Relaxed structures: In0.4375Ga0.5625As/In0.4375Al0.5625P on In0.375Al0.625As(001)

Each layer is strained to the substrate's lattice, and an alloy is one quasirandom cell.

Bulk In0.4375Al0.5625P, strained in its (001) plane (9 Al, 7 In and 16 P atoms), relaxed in r2SCAN+rVV10:
32
Lattice="8.235 0 0 0 8.235 0 0 0 10.8795" pbc="T T T"
Al 4.149 4.146 0.736
In 8.197 4.154 0.733
Al 4.151 8.201 0.747
In 8.2 8.198 0.736
P 2.166 4.229 2.041
P 2.157 8.124 2.069
P 6.06 4.117 2.156
P 6.076 8.234 2.183
In 2.111 2.075 3.427
Al 6.128 2.075 3.438
Al 2.107 6.16 3.417
Al 6.128 6.159 3.428
P 0 6.076 4.621
P 8.128 2.158 4.732
P 4.118 6.175 4.76
P 4.232 2.059 4.873
Al 4.145 4.149 6.071
Al 8.2 4.151 6.053
Al 4.148 8.203 6.074
In 8.197 8.201 6.062
P 2.064 4.118 7.272
P 2.166 0.002 7.36
P 6.162 4.231 7.386
P 6.06 8.127 7.475
In 2.118 2.081 8.812
In 6.122 2.08 8.814
In 2.117 6.157 8.809
Al 6.129 6.161 8.812
P 8.131 6.176 10.084
P 0.003 2.058 10.2
P 4.235 6.164 10.289
P 4.121 2.065 10.404

A superlattice of the two layers (14 Al, 24 As, 14 Ga, 20 In and 24 P atoms), relaxed in r2SCAN:
96
Lattice="8.235 0 0 0 8.235 0 0 0 33.9034" pbc="T T T"
In 8.199 4.152 0.732
In 8.201 8.199 0.745
Ga 4.153 4.147 0.769
Ga 4.155 8.201 0.808
As 2.154 4.2 2.171
As 2.139 8.152 2.209
As 6.078 4.132 2.281
As 6.098 8.223 2.318
Ga 2.109 6.159 3.64
In 2.099 2.076 3.689
Ga 6.124 2.078 3.675
Ga 6.133 6.16 3.68
As 0.008 6.094 4.98
As 8.12 2.154 5.094
As 4.114 6.175 5.104
As 4.225 2.057 5.218
Ga 4.143 4.152 6.531
Ga 8.192 4.162 6.511
Ga 4.155 8.198 6.539
In 8.202 8.205 6.537
As 2.059 4.12 7.846
As 2.169 0.004 7.943
As 6.158 4.226 7.962
As 6.069 8.134 8.057
In 2.126 2.09 9.497
In 6.123 2.087 9.501
In 2.114 6.151 9.494
Ga 6.122 6.156 9.495
As 8.129 6.17 10.88
As 0.009 2.063 10.996
As 4.226 6.151 11.072
As 4.124 2.076 11.191
Ga 4.158 4.149 12.534
In 8.199 4.154 12.532
Ga 4.158 8.197 12.502
In 8.2 8.196 12.515
As 2.172 8.122 13.931
As 6.066 0.004 14.047
As 2.168 4.228 13.953
As 6.068 4.11 14.069
In 2.135 2.051 15.41
Ga 2.147 6.181 15.426
Ga 6.106 6.181 15.421
Ga 6.088 2.051 15.458
As 8.233 6.181 16.67
As 8.145 2.052 16.78
As 4.14 6.186 16.925
As 4.197 2.046 17.035
Al 4.146 4.147 18.341
In 8.198 4.154 18.312
In 8.2 8.196 18.324
Al 4.148 8.201 18.385
P 2.16 4.213 19.647
P 2.145 8.138 19.69
P 6.065 4.131 19.756
P 6.086 8.22 19.799
Al 6.13 2.078 21.045
Al 2.104 6.156 21.025
In 2.106 2.076 21.062
Al 6.131 6.157 21.054
P 0.003 6.074 22.243
P 8.119 2.158 22.356
P 4.113 6.173 22.377
P 4.238 2.058 22.492
Al 4.145 4.148 23.697
Al 8.199 4.151 23.677
Al 4.148 8.201 23.702
In 8.196 8.199 23.69
P 2.062 4.117 24.899
P 2.165 0.002 24.993
P 6.163 4.232 25.014
P 6.06 8.125 25.109
In 2.114 2.085 26.449
In 2.113 6.152 26.446
Al 6.132 6.156 26.448
In 6.126 2.084 26.451
P 8.128 6.17 27.734
P 0.003 2.063 27.852
P 4.236 6.153 27.919
P 4.119 2.074 28.035
Al 4.149 8.2 29.239
Al 4.149 4.147 29.27
In 8.195 4.154 29.284
In 8.196 8.197 29.268
P 2.174 4.235 30.593
P 2.177 8.116 30.572
P 6.047 0.002 30.689
P 6.05 4.113 30.711
In 2.135 2.051 31.944
Al 6.103 2.051 31.981
Al 2.134 6.182 31.96
Al 6.113 6.182 31.952
P 8.229 6.183 33.091
P 8.14 2.051 33.201
P 4.14 6.185 33.34
P 4.214 2.048 33.448
